Relaxed surfaces of HgTe10Zn2Be7 (P-4m2)

Miller indices refer to the conventional cell with roughly a = 4.1 Å, c = 29.5 Å. A slab's termination, or an adsorbate's site, needn't be the most stable one. Unless it was free, the lattice is the bulk crystal's, which may come from another functional.

A (100) slab (21 Be, 3 Hg, 30 Te and 6 Zn atoms), relaxed in r2SCAN+rVV10 with the first 20 atoms held:
60
Lattice="4.0882 0 0 0 29.4708 0 0 0 24.4805" pbc="T T F"
Zn 2.044 3.471 11.218
Te 0 5.087 11.218
Be 2.044 9.216 11.218
Te 0 10.596 11.218
Be 2.044 14.735 11.218
Te 0 16.115 11.218
Be 2.044 20.255 11.218
Te 0 21.635 11.218
Zn 2.044 26 11.218
Te 0 27.586 11.218
Hg 0 0 13.262
Te 2.044 1.885 13.262
Be 0 6.452 13.262
Te 2.044 7.835 13.262
Be 0 11.975 13.262
Te 2.044 13.355 13.262
Be 0 17.495 13.262
Te 2.044 18.875 13.262
Be 0 23.019 13.262
Te 2.044 24.384 13.262
Te 0 27.669 6.588
Te 0 5.198 7.025
Te 0 10.672 7.073
Te 0 16.203 7.068
Te 0 21.711 7.061
Zn 2.044 26.408 7.455
Zn 2.044 3.815 7.648
Be 2.044 9.587 7.685
Be 2.044 15.117 7.677
Be 2.044 20.63 7.675
Hg 0 29.261 8.887
Be 0 6.409 9.134
Be 0 23.029 9.134
Te 2.044 24.429 9.109
Te 2.044 1.756 9.157
Te 2.044 7.793 9.233
Be 0 11.951 9.164
Te 2.044 13.325 9.23
Be 0 17.472 9.166
Te 2.044 18.844 9.232
Te 0 4.985 15.241
Be 2.044 9.184 15.323
Te 0 10.559 15.252
Be 2.044 14.714 15.316
Te 0 16.088 15.252
Be 2.044 20.25 15.315
Te 0 21.633 15.265
Te 0 27.591 15.44
Zn 2.044 3.334 15.48
Zn 2.044 25.931 15.465
Be 0 6.784 16.779
Be 0 12.353 16.802
Be 0 17.885 16.8
Be 0 23.383 16.889
Hg 0 0.388 16.959
Te 2.044 7.878 17.393
Te 2.044 13.439 17.41
Te 2.044 18.972 17.409
Te 2.044 24.405 17.616
Te 2.044 2.05 17.739

A (1 1 10) slab (35 Be, 5 Hg, 50 Te and 10 Zn atoms), relaxed in r2SCAN+rVV10 with the first 32 atoms held:
100
Lattice="5.7816 0 0 0 41.2819 0 0 0 23.4475" pbc="T T F"
Te 4.336 23.397 9.948
Be 0 33.691 9.922
Zn 0 25.541 10.027
Te 4.336 31.693 9.987
Te 4.336 27.707 10.126
Be 0 29.693 10.05
Be 2.891 10.36 11.333
Te 1.445 12.347 11.257
Te 1.445 8.36 11.396
Zn 2.891 14.513 11.357
Te 1.445 16.657 11.436
Te 1.445 4.365 11.527
Be 2.891 6.363 11.462
Be 2.891 2.368 11.593
Te 1.445 0.371 11.658
Hg 2.891 19.015 11.724
Be 2.891 39.656 11.724
Te 1.445 37.658 11.789
Te 1.445 33.664 11.92
Be 2.891 35.661 11.855
Te 1.445 21.372 12.012
Be 2.891 31.666 11.986
Zn 2.891 23.517 12.09
Be 2.891 27.669 12.114
Te 1.445 29.669 12.051
Te 1.445 25.682 12.19
Te 4.336 10.323 13.321
Be 0 8.336 13.397
Zn 0 12.488 13.421
Be 0 4.338 13.525
Te 4.336 6.336 13.46
Te 4.336 14.632 13.499
Te 1.449 20.996 6.878
Te 1.529 16.489 6.988
Te 1.416 12.394 7.207
Te 1.385 8.333 7.323
Te 1.377 4.312 7.446
Te 1.372 0.315 7.576
Te 1.056 25.693 7.565
Be 2.554 14.447 7.746
Zn 2.56 18.786 7.662
Te 1.366 37.624 7.704
Te 1.34 33.684 7.85
Be 2.515 10.368 7.862
Hg 2.431 23.359 7.94
Te 1.185 29.827 7.895
Be 2.508 6.335 7.994
Be 2.506 2.33 8.124
Be 2.507 39.627 8.257
Zn 2.435 27.661 8.404
Be 2.501 35.665 8.394
Be 2.463 31.713 8.51
Be 0.022 12.386 9.229
Te 4.419 14.423 9.213
Zn 0.074 16.632 9.167
Te 4.375 10.37 9.348
Be 0.021 8.351 9.366
Te 4.459 18.839 9.38
Hg 0.273 21.185 9.408
Be 0.024 4.341 9.497
Te 4.367 6.348 9.481
Be 0.022 0.348 9.629
Te 4.364 2.347 9.61
Te 4.364 39.641 9.745
Be 0.024 37.649 9.762
Te 4.355 35.672 9.883
Te 4.355 2.357 13.564
Be 0.024 0.38 13.686
Te 4.364 39.671 13.702
Te 4.364 35.682 13.837
Be 0.022 37.681 13.818
Hg 0.273 16.844 14.039
Te 4.367 31.681 13.966
Be 0.024 33.689 13.951
Te 4.459 19.19 14.068
Te 4.375 27.659 14.1
Be 0.021 29.678 14.082
Te 4.419 23.606 14.235
Be 0.022 25.643 14.219
Zn 0.074 21.397 14.281
Be 2.463 6.316 14.938
Zn 2.435 10.368 15.043
Be 2.501 2.364 15.053
Be 2.507 39.684 15.19
Be 2.506 35.699 15.324
Hg 2.431 14.67 15.507
Be 2.508 31.694 15.453
Te 1.34 4.345 15.598
Te 1.185 8.202 15.553
Be 2.515 27.661 15.586
Te 1.366 0.405 15.744
Be 2.554 23.582 15.701
Zn 2.56 19.243 15.785
Te 1.056 12.336 15.883
Te 1.372 37.714 15.872
Te 1.377 33.717 16.002
Te 1.385 29.696 16.125
Te 1.416 25.635 16.24
Te 1.529 21.54 16.46
Te 1.449 17.033 16.569
